Relaxed structures from a DFT study of an adlayer of (CH3)3CN on Mo/Si-terminated tetragonal MoSi2(110)

They can include metastable forms and reference structures, such as a clean host or a free molecule. Learned potentials proposed many of the starting structures, and made any amorphous part.

A slab (C12H27Mo28N3Si56), relaxed in rev-vdW-DF2 with the first 42 atoms held:
126
Lattice="12.0174 0 0 -6.0044 10.4182 0 0 0 25" pbc="T T F"
Si 10.746 0.245 6
Mo 8.155 0.744 6
Si 5.564 1.243 6
Si 3.021 1.733 6
Mo 0.43 2.232 6
Si 9.857 2.732 6
Si 7.314 3.222 6
Mo 4.723 3.721 6
Si 2.132 4.22 6
Si -0.411 4.71 6
Mo -3.002 5.209 6
Si 6.424 5.708 6
Si 3.881 6.198 6
Mo 1.29 6.697 6
Si -1.301 7.197 6
Si -3.844 7.686 6
Mo 5.583 8.186 6
Si 2.992 8.685 6
Si 0.449 9.175 6
Mo -2.142 9.674 6
Si -4.733 10.173 6
Mo 0 0 8.274
Si 9.426 0.499 8.274
Si 6.884 0.989 8.274
Mo 4.293 1.488 8.274
Si 1.702 1.988 8.274
Si -0.841 2.477 8.274
Mo 8.585 2.977 8.274
Si 5.994 3.476 8.274
Si 3.451 3.966 8.274
Mo 0.86 4.465 8.274
Si -1.731 4.964 8.274
Si 7.744 5.454 8.274
Mo 5.153 5.953 8.274
Si 2.562 6.452 8.274
Si 0.019 6.942 8.274
Mo -2.572 7.441 8.274
Si 6.854 7.941 8.274
Si 4.312 8.431 8.274
Mo 1.721 8.93 8.274
Si -0.871 9.429 8.274
Si -3.413 9.919 8.274
Si 10.755 0.24 10.548
Si 5.55 1.231 10.541
Si 3.033 1.746 10.545
Mo 4.729 3.721 10.521
Mo 9.007 5.217 10.537
Si 3.882 6.199 10.547
Mo 1.292 6.699 10.46
Si -1.3 7.198 10.547
Mo 5.589 8.175 10.536
Mo -2.149 9.674 10.524
Mo 8.15 0.719 10.575
Mo 0.435 2.258 10.578
Si 9.85 2.735 10.553
Si 7.317 3.21 10.57
Si 2.137 4.24 10.563
Si -0.413 4.734 10.57
Si 6.431 5.708 10.572
Si -3.849 7.685 10.573
Si 2.996 8.662 10.575
Si 0.444 9.156 10.563
Si -4.734 10.184 10.572
Mo 4.292 1.493 12.719
Mo 8.618 2.985 12.72
Mo 0.878 4.545 12.723
Mo 5.164 5.931 12.716
Si 2.571 6.452 12.739
Si 0.011 6.949 12.733
Mo -2.581 7.464 12.719
Mo 1.703 8.86 12.724
Mo 5.979 10.399 12.717
Si 9.461 0.446 12.85
Si 6.814 1.019 12.813
Si 1.762 1.946 12.825
Si 5.96 3.466 12.836
Si 3.465 3.992 12.808
Si -1.729 4.968 12.839
Si 7.752 5.248 12.811
Si 6.857 8.135 12.795
Si -0.885 9.405 12.815
Si -0.867 2.521 12.867
Si 4.312 8.414 12.864
Si -3.369 9.922 12.863
N 7.329 6.702 13.847
N 8 0.309 14.034
N 0.605 2.723 14.038
H 0.078 0.573 15.43
H 8.478 2.478 15.441
H 5.228 5.987 15.374
C 7.299 6.679 15.384
C 7.921 0.366 15.525
C 0.683 2.667 15.528
H -2.554 6.89 15.536
H 2.834 3.055 15.58
H 6.435 4.675 15.557
H 8.895 5.198 15.578
H 6.016 8.436 15.6
H -4.252 8.797 15.595
H -0.223 10.337 15.583
H 1.828 0.82 15.672
H 6.731 2.187 15.662
H 1.822 4.519 15.729
H 0.83 8.902 15.726
H 10.079 0.389 15.812
H -1.477 2.72 15.808
H -0.702 4.324 15.784
C 6.201 5.713 15.833
H 3.36 9.175 15.778
C 0.832 1.199 15.947
C 7.733 1.831 15.946
C -3.356 6.221 15.905
C 7.002 8.076 15.926
C 1.905 3.457 16.015
C 0.718 9.96 16.013
C -0.585 3.281 16.121
C 3.204 10.211 16.119
H 6.073 5.764 16.926
H 0.695 1.07 17.033
H 7.854 1.956 17.034
H -3.348 6.255 17.006
H 7.017 8.043 17.027
H 1.98 3.392 17.112
H 0.645 10.02 17.111
H -0.536 3.272 17.221
H 3.152 10.215 17.218

A slab (C12H27Mo28N3Si56), relaxed in rev-vdW-DF2 with the first 42 atoms held:
126
Lattice="12.0174 0 0 -6.0044 10.4182 0 0 0 25" pbc="T T F"
Si 10.746 0.245 6
Mo 8.155 0.744 6
Si 5.564 1.243 6
Si 3.021 1.733 6
Mo 0.43 2.232 6
Si 9.857 2.732 6
Si 7.314 3.222 6
Mo 4.723 3.721 6
Si 2.132 4.22 6
Si -0.411 4.71 6
Mo -3.002 5.209 6
Si 6.424 5.708 6
Si 3.881 6.198 6
Mo 1.29 6.697 6
Si -1.301 7.197 6
Si -3.844 7.686 6
Mo 5.583 8.186 6
Si 2.992 8.685 6
Si 0.449 9.175 6
Mo -2.142 9.674 6
Si -4.733 10.173 6
Mo 0 0 8.274
Si 9.426 0.499 8.274
Si 6.884 0.989 8.274
Mo 4.293 1.488 8.274
Si 1.702 1.988 8.274
Si -0.841 2.477 8.274
Mo 8.585 2.977 8.274
Si 5.994 3.476 8.274
Si 3.451 3.966 8.274
Mo 0.86 4.465 8.274
Si -1.731 4.964 8.274
Si 7.744 5.454 8.274
Mo 5.153 5.953 8.274
Si 2.562 6.452 8.274
Si 0.019 6.942 8.274
Mo -2.572 7.441 8.274
Si 6.854 7.941 8.274
Si 4.312 8.431 8.274
Mo 1.721 8.93 8.274
Si -0.871 9.429 8.274
Si -3.413 9.919 8.274
Si 10.754 0.235 10.529
Si 5.555 1.243 10.531
Mo 0.429 2.234 10.548
Mo 4.729 3.719 10.529
Si -0.402 4.711 10.531
Si 6.419 5.704 10.536
Mo 1.288 6.688 10.491
Si -1.303 7.199 10.547
Mo 5.585 8.186 10.519
Mo -2.151 9.69 10.532
Mo 8.148 0.714 10.55
Si 3.018 1.738 10.585
Si 9.854 2.719 10.591
Si 7.317 3.211 10.584
Si 2.139 4.231 10.573
Mo 9.015 5.205 10.562
Si 3.884 6.198 10.563
Si -3.845 7.69 10.561
Si 2.993 8.663 10.563
Si 0.442 9.163 10.566
Si -4.732 10.181 10.589
Mo 4.306 1.521 12.717
Mo 8.582 2.965 12.746
Mo 0.84 4.515 12.716
Mo 5.174 5.961 12.702
Mo -2.548 7.506 12.69
Mo 1.734 8.908 12.712
Mo 6.003 10.407 12.734
Si 9.503 0.499 12.773
Si 6.802 1.029 12.788
Si 1.72 2.211 12.821
Si -1.681 4.933 12.795
Si 7.706 5.492 12.81
Si 2.56 6.463 12.782
Si 0.035 6.985 12.76
Si 6.828 7.953 12.827
Si 4.329 8.434 12.83
Si -0.862 9.441 12.825
Si -3.407 9.784 12.83
Si -0.84 2.49 12.887
Si 5.994 3.484 12.866
Si 3.516 3.992 12.865
N 1.986 0.745 13.899
N 8.098 0.481 14
N 8.968 4.896 14.039
H -2.856 7.352 15.002
H 1.789 8.543 15.338
C 2.02 0.755 15.43
H 4.024 1.59 15.399
H -1.258 6.593 15.387
C 8.045 0.297 15.491
C -2.964 5.219 15.495
H 0.252 9.447 15.529
H 0.283 2.059 15.638
H 1.837 2.927 15.644
C -2.326 6.61 15.649
H -4.209 9.008 15.621
H 3.983 9.746 15.649
H 6.27 9.903 15.593
H -2.026 10.226 15.594
H 10.058 1.104 15.75
H -1.056 4.209 15.745
H 7.065 6.092 15.68
H 6.248 1.494 15.752
H 7.758 2.418 15.811
C 1.308 9.409 15.834
C 3.482 0.748 15.875
H 7.087 4.329 15.876
C 9.472 0.219 16.039
C 1.329 2.007 15.973
C -4.706 9.931 15.954
C 7.289 1.472 16.107
H 9.558 3.187 16.131
C 7.644 5.25 16.096
C -2.059 4.205 16.203
H -2.422 6.987 16.681
H 1.348 9.228 16.921
H 3.557 0.875 16.967
H 9.453 0.154 17.139
H 1.344 1.976 17.074
H -4.721 9.943 17.056
H 7.288 1.405 17.207
H 7.697 5.376 17.189
H -1.956 4.463 17.268

A slab (C16H36Mo28N4Si56), relaxed in rev-vdW-DF2 with the first 42 atoms held:
140
Lattice="12.0174 0 0 -6.0044 10.4182 0 0 0 25" pbc="T T F"
Si 10.746 0.245 6
Mo 8.155 0.744 6
Si 5.564 1.243 6
Si 3.021 1.733 6
Mo 0.43 2.232 6
Si 9.857 2.732 6
Si 7.314 3.222 6
Mo 4.723 3.721 6
Si 2.132 4.22 6
Si -0.411 4.71 6
Mo -3.002 5.209 6
Si 6.424 5.708 6
Si 3.881 6.198 6
Mo 1.29 6.697 6
Si -1.301 7.197 6
Si -3.844 7.686 6
Mo 5.583 8.186 6
Si 2.992 8.685 6
Si 0.449 9.175 6
Mo -2.142 9.674 6
Si -4.733 10.173 6
Mo 0 0 8.274
Si 9.426 0.499 8.274
Si 6.884 0.989 8.274
Mo 4.293 1.488 8.274
Si 1.702 1.988 8.274
Si -0.841 2.477 8.274
Mo 8.585 2.977 8.274
Si 5.994 3.476 8.274
Si 3.451 3.966 8.274
Mo 0.86 4.465 8.274
Si -1.731 4.964 8.274
Si 7.744 5.454 8.274
Mo 5.153 5.953 8.274
Si 2.562 6.452 8.274
Si 0.019 6.942 8.274
Mo -2.572 7.441 8.274
Si 6.854 7.941 8.274
Si 4.312 8.431 8.274
Mo 1.721 8.93 8.274
Si -0.871 9.429 8.274
Si -3.413 9.919 8.274
Si 10.747 0.245 10.528
Mo 8.144 0.742 10.549
Si 5.548 1.243 10.53
Mo 0.426 2.228 10.547
Mo 4.727 3.726 10.547
Si -0.395 4.709 10.531
Mo -2.991 5.21 10.549
Si 6.424 5.707 10.527
Mo 1.3 6.686 10.516
Si -3.84 7.69 10.545
Mo 5.583 8.185 10.505
Si 2.988 8.681 10.545
Mo -2.152 9.685 10.516
Si 3.011 1.728 10.598
Si 9.857 2.726 10.587
Si 7.313 3.226 10.587
Si 2.141 4.225 10.598
Si 3.883 6.199 10.589
Si -1.289 7.194 10.553
Si 0.438 9.177 10.553
Si -4.734 10.173 10.59
Mo 4.312 1.497 12.723
Mo 8.585 2.977 12.73
Mo 0.84 4.456 12.723
Mo 5.184 6.004 12.728
Mo -2.567 7.449 12.671
Mo 1.715 8.922 12.671
Mo 5.982 10.367 12.729
Si 9.476 0.474 12.786
Si 6.788 1.042 12.789
Si -1.635 4.911 12.789
Si 7.693 5.479 12.786
Si 2.538 6.605 12.836
Si 0.029 6.971 12.811
Si 6.859 7.932 12.785
Si 4.306 8.439 12.785
Si -0.881 9.4 12.811
Si -3.389 9.767 12.838
Si 1.674 2.107 12.871
Si -0.85 2.47 12.895
Si 6.003 3.483 12.894
Si 3.479 3.846 12.87
N 3.306 5.345 13.95
N 1.847 0.609 13.953
N 8.082 0.659 14.028
N -2.93 5.294 14.028
H 1.253 4.659 15.448
H -2.492 7.598 15.368
H 1.642 8.77 15.364
C 1.85 0.524 15.473
C 7.967 0.508 15.519
H 3.893 1.292 15.462
C -2.817 5.442 15.518
C 3.295 5.428 15.469
H -0.992 6.649 15.531
H 3.508 7.603 15.521
H -4.368 8.768 15.524
H 0.14 9.716 15.53
H 5.052 6.719 15.577
H 6.105 9.651 15.575
H 6.166 1.712 15.709
H 0.082 1.769 15.692
H -1.02 4.23 15.702
H 5.065 4.186 15.696
H 1.365 6.418 15.678
H 7.281 6.437 15.738
H 3.883 9.934 15.735
H -2.225 9.951 15.688
H 9.98 1.287 15.84
H 7.667 2.647 15.813
H 1.606 2.667 15.796
H 3.541 3.285 15.794
H 9.492 3.303 15.812
H 7.187 4.665 15.837
C 3.306 0.49 15.949
C 1.838 5.46 15.94
C -2.039 6.72 15.862
C 4.005 6.708 15.922
C 1.187 9.646 15.86
C -4.867 9.663 15.922
C 9.373 0.413 16.113
C 1.116 1.725 16.064
C 7.196 1.698 16.097
C -2.049 4.249 16.094
C 4.029 4.229 16.064
C 7.795 5.538 16.113
H 1.2 9.473 16.95
H 3.368 0.631 17.041
H 1.77 5.317 17.03
H 3.999 6.766 17.023
H -2.049 6.89 16.952
H -4.863 9.605 17.023
H 9.324 0.349 17.212
H 1.094 1.642 17.162
H 7.159 1.637 17.197
H -2.008 4.31 17.194
H 4.047 4.311 17.162
H 7.844 5.599 17.212

A slab (C16H36Mo28N4Si56), relaxed in rev-vdW-DF2 with the first 42 atoms held:
140
Lattice="12.0174 0 0 -6.0044 10.4182 0 0 0 25" pbc="T T F"
Si 10.746 0.245 6
Mo 8.155 0.744 6
Si 5.564 1.243 6
Si 3.021 1.733 6
Mo 0.43 2.232 6
Si 9.857 2.732 6
Si 7.314 3.222 6
Mo 4.723 3.721 6
Si 2.132 4.22 6
Si -0.411 4.71 6
Mo -3.002 5.209 6
Si 6.424 5.708 6
Si 3.881 6.198 6
Mo 1.29 6.697 6
Si -1.301 7.197 6
Si -3.844 7.686 6
Mo 5.583 8.186 6
Si 2.992 8.685 6
Si 0.449 9.175 6
Mo -2.142 9.674 6
Si -4.733 10.173 6
Mo 0 0 8.274
Si 9.426 0.499 8.274
Si 6.884 0.989 8.274
Mo 4.293 1.488 8.274
Si 1.702 1.988 8.274
Si -0.841 2.477 8.274
Mo 8.585 2.977 8.274
Si 5.994 3.476 8.274
Si 3.451 3.966 8.274
Mo 0.86 4.465 8.274
Si -1.731 4.964 8.274
Si 7.744 5.454 8.274
Mo 5.153 5.953 8.274
Si 2.562 6.452 8.274
Si 0.019 6.942 8.274
Mo -2.572 7.441 8.274
Si 6.854 7.941 8.274
Si 4.312 8.431 8.274
Mo 1.721 8.93 8.274
Si -0.871 9.429 8.274
Si -3.413 9.919 8.274
Si 10.747 0.246 10.527
Mo 8.144 0.743 10.549
Si 5.548 1.244 10.531
Mo 0.426 2.227 10.546
Mo 4.727 3.726 10.547
Si -0.396 4.71 10.53
Mo -2.991 5.211 10.549
Si 6.424 5.708 10.527
Mo 1.3 6.686 10.516
Si -3.84 7.69 10.545
Mo 5.583 8.186 10.505
Si 2.988 8.681 10.545
Mo -2.152 9.686 10.516
Si 3.012 1.729 10.598
Si 9.857 2.727 10.587
Si 7.313 3.227 10.587
Si 2.141 4.225 10.598
Si 3.883 6.199 10.59
Si -1.289 7.194 10.553
Si 0.438 9.177 10.553
Si -4.734 10.173 10.59
Mo 4.312 1.498 12.723
Mo 8.585 2.977 12.73
Mo 0.84 4.456 12.723
Mo 5.184 6.005 12.729
Mo -2.566 7.45 12.671
Mo 1.715 8.922 12.672
Mo 5.982 10.367 12.728
Si 9.477 0.474 12.785
Si 6.788 1.043 12.79
Si -1.635 4.912 12.79
Si 7.694 5.479 12.786
Si 2.538 6.603 12.839
Si 0.029 6.971 12.81
Si 6.86 7.932 12.784
Si 4.306 8.44 12.784
Si -0.881 9.401 12.811
Si -3.39 9.767 12.838
Si 1.674 2.107 12.87
Si -0.85 2.47 12.894
Si 6.003 3.484 12.894
Si 3.478 3.847 12.871
N 1.849 0.609 13.953
N 8.083 0.659 14.028
N -2.929 5.294 14.028
N 3.309 5.346 13.954
H -2.498 7.602 15.361
H 1.638 8.773 15.364
C 1.854 0.525 15.473
C 7.97 0.511 15.519
H 3.898 1.291 15.461
H 1.261 4.659 15.459
C -2.816 5.445 15.519
C 3.303 5.43 15.473
H -0.995 6.658 15.532
H 3.512 7.605 15.524
H -4.369 8.769 15.524
H 0.14 9.723 15.534
H 5.058 6.725 15.575
H 6.107 9.656 15.573
H 6.174 1.723 15.706
H 0.089 1.774 15.694
H -1.014 4.243 15.706
H 5.074 4.19 15.696
H 1.373 6.419 15.687
H 7.28 6.435 15.737
H -2.222 9.949 15.685
H 3.885 9.934 15.734
H 9.983 1.287 15.838
H 7.68 2.65 15.813
H 1.616 2.668 15.796
H 3.552 3.288 15.798
H 9.503 3.307 15.818
H 7.19 4.664 15.837
C 3.31 0.489 15.948
C 1.847 5.462 15.948
C -2.043 6.727 15.86
C 4.013 6.712 15.923
C -4.865 9.665 15.922
C 1.187 9.651 15.862
C 9.376 0.414 16.112
C 1.123 1.727 16.064
C 7.203 1.704 16.096
C 4.04 4.231 16.066
C -2.043 4.257 16.098
C 7.795 5.538 16.113
H -2.057 6.902 16.949
H 3.374 0.628 17.039
H 1.783 5.32 17.039
H 4.01 6.77 17.024
H 1.2 9.478 16.951
H -4.864 9.608 17.023
H 9.327 0.35 17.21
H 1.103 1.645 17.163
H 7.164 1.643 17.195
H -2.002 4.321 17.197
H 4.06 4.314 17.164
H 7.844 5.599 17.211

A slab (C16H36Mo28N4Si56), relaxed in rev-vdW-DF2 with the first 42 atoms held:
140
Lattice="12.0174 0 0 -6.0044 10.4182 0 0 0 25" pbc="T T F"
Si 10.746 0.245 6
Mo 8.155 0.744 6
Si 5.564 1.243 6
Si 3.021 1.733 6
Mo 0.43 2.232 6
Si 9.857 2.732 6
Si 7.314 3.222 6
Mo 4.723 3.721 6
Si 2.132 4.22 6
Si -0.411 4.71 6
Mo -3.002 5.209 6
Si 6.424 5.708 6
Si 3.881 6.198 6
Mo 1.29 6.697 6
Si -1.301 7.197 6
Si -3.844 7.686 6
Mo 5.583 8.186 6
Si 2.992 8.685 6
Si 0.449 9.175 6
Mo -2.142 9.674 6
Si -4.733 10.173 6
Mo 0 0 8.274
Si 9.426 0.499 8.274
Si 6.884 0.989 8.274
Mo 4.293 1.488 8.274
Si 1.702 1.988 8.274
Si -0.841 2.477 8.274
Mo 8.585 2.977 8.274
Si 5.994 3.476 8.274
Si 3.451 3.966 8.274
Mo 0.86 4.465 8.274
Si -1.731 4.964 8.274
Si 7.744 5.454 8.274
Mo 5.153 5.953 8.274
Si 2.562 6.452 8.274
Si 0.019 6.942 8.274
Mo -2.572 7.441 8.274
Si 6.854 7.941 8.274
Si 4.312 8.431 8.274
Mo 1.721 8.93 8.274
Si -0.871 9.429 8.274
Si -3.413 9.919 8.274
Si 10.747 0.245 10.527
Mo 8.144 0.743 10.549
Si 5.548 1.244 10.53
Mo 0.426 2.227 10.547
Mo 4.727 3.726 10.547
Si -0.396 4.709 10.531
Mo -2.992 5.211 10.549
Si 6.424 5.707 10.527
Mo 1.3 6.686 10.516
Si -3.84 7.69 10.545
Mo 5.583 8.185 10.505
Si 2.988 8.681 10.545
Mo -2.152 9.686 10.515
Si 3.011 1.728 10.598
Si 9.857 2.727 10.587
Si 7.313 3.226 10.587
Si 2.141 4.225 10.598
Si 3.883 6.198 10.59
Si -1.289 7.194 10.553
Si 0.438 9.177 10.553
Si -4.734 10.173 10.59
Mo 4.313 1.497 12.723
Mo 8.585 2.975 12.73
Mo 0.84 4.456 12.723
Mo 5.184 6.004 12.728
Mo -2.566 7.449 12.672
Mo 1.715 8.921 12.671
Mo 5.982 10.367 12.728
Si 9.477 0.473 12.785
Si 6.788 1.041 12.789
Si -1.636 4.911 12.79
Si 7.694 5.478 12.786
Si 2.538 6.604 12.837
Si 0.03 6.971 12.811
Si 6.859 7.932 12.785
Si 4.307 8.439 12.785
Si -0.881 9.4 12.81
Si -3.39 9.767 12.838
Si 1.675 2.107 12.871
Si -0.85 2.469 12.894
Si 6.003 3.483 12.893
Si 3.479 3.846 12.871
N 1.846 0.609 13.953
N 8.085 0.667 14.028
N -2.928 5.303 14.028
N 3.306 5.344 13.953
H -2.491 7.607 15.372
H 1.646 8.777 15.359
C 1.853 0.525 15.472
C 7.971 0.516 15.518
H 3.897 1.291 15.458
H 1.257 4.663 15.46
C 3.3 5.429 15.473
C -2.815 5.45 15.519
H -0.99 6.658 15.534
H 3.515 7.604 15.523
H -4.367 8.769 15.525
H 0.144 9.723 15.532
H 5.059 6.72 15.572
H 6.107 9.654 15.575
H 6.172 1.722 15.705
H 0.085 1.769 15.696
H -1.016 4.243 15.708
H 5.068 4.185 15.696
H 1.372 6.423 15.685
H 7.284 6.446 15.737
H -2.223 9.949 15.684
H 3.888 9.943 15.735
H 9.983 1.296 15.839
H 1.609 2.669 15.793
H 7.674 2.654 15.82
H 3.543 3.287 15.797
H 9.498 3.311 15.806
H 7.188 4.674 15.835
C 3.31 0.489 15.946
C 1.844 5.465 15.947
C -2.037 6.729 15.865
C 4.014 6.709 15.921
C -4.864 9.665 15.923
C 1.192 9.653 15.859
C 9.377 0.421 16.112
C 1.12 1.726 16.064
C 7.2 1.705 16.097
C 4.034 4.229 16.065
C -2.047 4.258 16.095
C 7.796 5.546 16.112
H 1.207 9.477 16.948
H 3.375 0.63 17.037
H 1.78 5.325 17.039
H 4.011 6.767 17.022
H -2.049 6.897 16.955
H -4.862 9.607 17.024
H 9.328 0.357 17.21
H 1.102 1.646 17.163
H 7.158 1.639 17.197
H -2.012 4.314 17.195
H 4.054 4.311 17.164
H 7.844 5.607 17.211

A slab (C16H36Mo28N4Si56), relaxed in rev-vdW-DF2 with the first 42 atoms held:
140
Lattice="12.0174 0 0 -6.0044 10.4182 0 0 0 25" pbc="T T F"
Si 10.746 0.245 6
Mo 8.155 0.744 6
Si 5.564 1.243 6
Si 3.021 1.733 6
Mo 0.43 2.232 6
Si 9.857 2.732 6
Si 7.314 3.222 6
Mo 4.723 3.721 6
Si 2.132 4.22 6
Si -0.411 4.71 6
Mo -3.002 5.209 6
Si 6.424 5.708 6
Si 3.881 6.198 6
Mo 1.29 6.697 6
Si -1.301 7.197 6
Si -3.844 7.686 6
Mo 5.583 8.186 6
Si 2.992 8.685 6
Si 0.449 9.175 6
Mo -2.142 9.674 6
Si -4.733 10.173 6
Mo 0 0 8.274
Si 9.426 0.499 8.274
Si 6.884 0.989 8.274
Mo 4.293 1.488 8.274
Si 1.702 1.988 8.274
Si -0.841 2.477 8.274
Mo 8.585 2.977 8.274
Si 5.994 3.476 8.274
Si 3.451 3.966 8.274
Mo 0.86 4.465 8.274
Si -1.731 4.964 8.274
Si 7.744 5.454 8.274
Mo 5.153 5.953 8.274
Si 2.562 6.452 8.274
Si 0.019 6.942 8.274
Mo -2.572 7.441 8.274
Si 6.854 7.941 8.274
Si 4.312 8.431 8.274
Mo 1.721 8.93 8.274
Si -0.871 9.429 8.274
Si -3.413 9.919 8.274
Mo 8.162 0.768 10.505
Mo 0.432 2.233 10.513
Si 2.125 4.216 10.547
Si -1.298 7.205 10.524
Mo 5.594 8.186 10.537
Si 0.456 9.185 10.537
Mo -2.145 9.652 10.477
Si -4.734 10.18 10.53
Si 10.737 0.265 10.573
Si 5.569 1.224 10.561
Si 3.011 1.72 10.557
Si 9.86 2.726 10.581
Si 7.311 3.218 10.555
Mo 4.718 3.706 10.593
Si -0.413 4.712 10.576
Mo 9.006 5.219 10.55
Si 6.418 5.712 10.601
Si 3.888 6.203 10.567
Mo 1.299 6.702 10.563
Si -3.848 7.679 10.575
Si 3.003 8.706 10.559
Mo 4.279 1.421 12.698
Mo 8.607 2.996 12.718
Mo 0.881 4.427 12.713
Mo 5.147 5.968 12.742
Mo -2.55 7.506 12.718
Mo 1.709 8.966 12.679
Si -0.868 9.422 12.735
Si -3.429 9.931 12.716
Mo 5.984 10.409 12.699
Si 9.354 0.362 12.844
Si 6.886 0.962 12.832
Si 1.681 1.975 12.823
Si -0.803 2.637 12.809
Si 7.694 5.278 12.844
Si -0.053 6.941 12.799
Si 6.85 8.117 12.818
Si 4.308 8.424 12.84
Si 6.047 3.387 12.895
Si 3.381 3.965 12.86
Si -1.746 4.985 12.861
Si 2.603 6.492 12.874
N 10.385 1.445 13.945
N 7.584 6.8 13.899
N 1.28 7.181 14.047
N 4.584 3.252 14.078
H 4.206 0.727 15.048
H 2.665 1.59 15.402
H 5.705 5.784 15.436
C 7.586 6.847 15.422
H 0.199 0.202 15.499
C 10.449 1.452 15.474
C 4.459 2.862 15.534
H 1.071 5.036 15.511
C 1.188 7.209 15.533
H -2.84 8.333 15.543
H -4.476 9.028 15.527
H 6.396 1.896 15.617
H 8.492 2.339 15.616
H 0.199 2.728 15.615
H -1.35 3.613 15.605
H 5.538 7.554 15.603
H -0.716 8.275 15.567
H 8.473 0.56 15.713
C 3.729 1.515 15.671
H 8.116 4.735 15.658
H -2.521 5.843 15.651
H -0.493 5.851 15.713
H 0.714 9.334 15.657
H 4.686 9.709 15.654
H 3.27 6.624 15.75
H 2.989 8.379 15.789
C 11.207 0.215 15.948
H 2.669 4.03 15.851
C 6.145 6.687 15.897
C -3.872 8.189 15.9
C 9.026 1.462 16.017
C -0.844 2.705 15.964
H 6.435 3.628 16.039
C 8.457 5.726 15.988
C 0.567 5.888 15.999
C 0.295 8.371 15.99
C 5.853 2.702 16.131
C 2.588 7.405 16.11
C 3.659 3.906 16.306
H 4.164 4.878 16.32
H 3.797 1.161 16.714
H 11.318 0.227 17.045
H 6.093 6.57 16.992
H -3.869 8.218 17.002
H 9.032 1.526 17.117
H -0.847 2.721 17.066
H 0.641 5.759 17.091
H 8.436 5.765 17.089
H 0.216 8.374 17.09
H 5.779 2.441 17.199
H 2.564 7.379 17.211
H 3.52 3.578 17.349

A slab (C20H45Mo28N5Si56), relaxed in rev-vdW-DF2 with the first 42 atoms held:
154
Lattice="12.0174 0 0 -6.0044 10.4182 0 0 0 25" pbc="T T F"
Si 10.746 0.245 6
Mo 8.155 0.744 6
Si 5.564 1.243 6
Si 3.021 1.733 6
Mo 0.43 2.232 6
Si 9.857 2.732 6
Si 7.314 3.222 6
Mo 4.723 3.721 6
Si 2.132 4.22 6
Si -0.411 4.71 6
Mo -3.002 5.209 6
Si 6.424 5.708 6
Si 3.881 6.198 6
Mo 1.29 6.697 6
Si -1.301 7.197 6
Si -3.844 7.686 6
Mo 5.583 8.186 6
Si 2.992 8.685 6
Si 0.449 9.175 6
Mo -2.142 9.674 6
Si -4.733 10.173 6
Mo 0 0 8.274
Si 9.426 0.499 8.274
Si 6.884 0.989 8.274
Mo 4.293 1.488 8.274
Si 1.702 1.988 8.274
Si -0.841 2.477 8.274
Mo 8.585 2.977 8.274
Si 5.994 3.476 8.274
Si 3.451 3.966 8.274
Mo 0.86 4.465 8.274
Si -1.731 4.964 8.274
Si 7.744 5.454 8.274
Mo 5.153 5.953 8.274
Si 2.562 6.452 8.274
Si 0.019 6.942 8.274
Mo -2.572 7.441 8.274
Si 6.854 7.941 8.274
Si 4.312 8.431 8.274
Mo 1.721 8.93 8.274
Si -0.871 9.429 8.274
Si -3.413 9.919 8.274
Si 10.771 0.253 10.505
Si 5.554 1.236 10.524
Mo 0.426 2.209 10.532
Si 7.318 3.227 10.537
Si 2.121 4.228 10.526
Mo -3.014 5.237 10.524
Si -1.305 7.196 10.512
Si -3.857 7.685 10.545
Mo 5.59 8.218 10.547
Mo -2.159 9.664 10.531
Mo 8.181 0.745 10.576
Si 3.025 1.73 10.554
Si 9.859 2.747 10.552
Mo 4.726 3.722 10.573
Si -0.422 4.718 10.569
Si 6.406 5.725 10.586
Si 3.888 6.217 10.567
Mo 1.286 6.7 10.57
Si 2.999 8.679 10.584
Si 0.463 9.176 10.561
Si -4.737 10.187 10.564
Mo 4.293 1.379 12.697
Mo 8.572 2.962 12.683
Mo 0.875 4.425 12.681
Si 7.702 5.247 12.734
Mo -2.581 7.446 12.678
Mo 1.717 8.91 12.716
Si 9.504 0.441 12.773
Si 6.83 0.988 12.784
Si 1.719 2.034 12.759
Si -0.848 2.57 12.8
Si 3.439 4.008 12.785
Si -1.76 4.94 12.843
Mo 5.142 5.966 12.775
Si -0.076 6.965 12.78
Si 6.846 8.132 12.766
Si -0.854 9.38 12.788
Si -3.348 9.902 12.818
Si 5.994 3.409 12.898
Si 2.579 6.445 12.899
Si 4.273 8.365 12.887
Mo 0.037 0.086 13.287
N 7.282 6.675 13.802
N 8.25 0.961 13.991
N 4.756 4.08 14.129
N 1.171 6.942 14.13
H 4.809 1.606 14.806
H 3.033 1.918 15.047
H 2.227 4.043 15.03
H -2.479 7.111 15.026
N 0.183 0.237 15.073
H -0.957 8.225 15.191
C 7.471 6.705 15.314
H -3.451 8.596 15.279
C 4.039 2.12 15.433
H 7.154 4.552 15.422
H -0.98 5.708 15.41
H 2.31 9.246 15.401
C 8.354 0.964 15.474
H 10.28 1.944 15.477
H 8.894 3.05 15.474
C 4.3 3.635 15.496
H 8.843 5.053 15.533
H 6.621 2.172 15.636
H 1.134 2.532 15.635
H 0.512 4.788 15.643
H 3.175 5.425 15.596
C 0.795 6.967 15.61
C -3.325 7.559 15.589
H 6.045 8.307 15.639
H 3.935 9.903 15.604
C 2.998 4.36 15.748
H 5.329 6.686 15.658
H 6.26 0.447 15.793
C 7.82 5.316 15.831
H 0.45 9.101 15.786
C 9.277 2.106 15.884
C -0.016 5.703 15.938
C -0.112 8.173 15.883
C 2.888 10.03 15.906
H 2.618 0.036 15.997
C 6.212 7.27 15.96
C 6.982 1.228 16.055
H 2.94 7.316 16.073
C 0.542 0.609 16.447
H 4.118 1.63 16.414
C 0.649 2.14 16.534
H -0.333 2.619 16.611
C 1.994 7.102 16.59
H 6.159 3.538 16.738
C 5.163 3.975 16.727
H -3.036 7.527 16.653
H 2.623 4.183 16.765
C -4.104 10.399 16.822
H 5.251 5.058 16.858
H 7.761 5.302 16.931
H -0.5 8.113 16.914
H 9.334 2.197 16.982
H -0.217 5.653 17.022
H 2.806 9.888 16.993
H 6.305 7.242 17.059
H -4.241 9.351 17.104
H 7.024 1.317 17.152
H 2.125 6.201 17.195
H 1.809 7.928 17.287
H 1.238 2.43 17.418
C 11.577 0.126 17.534
H 10.623 0.657 17.501
H 5.384 9.465 17.464
H 4.629 3.58 17.606
H 2.319 0.511 17.691
H 0.021 0.328 18.514
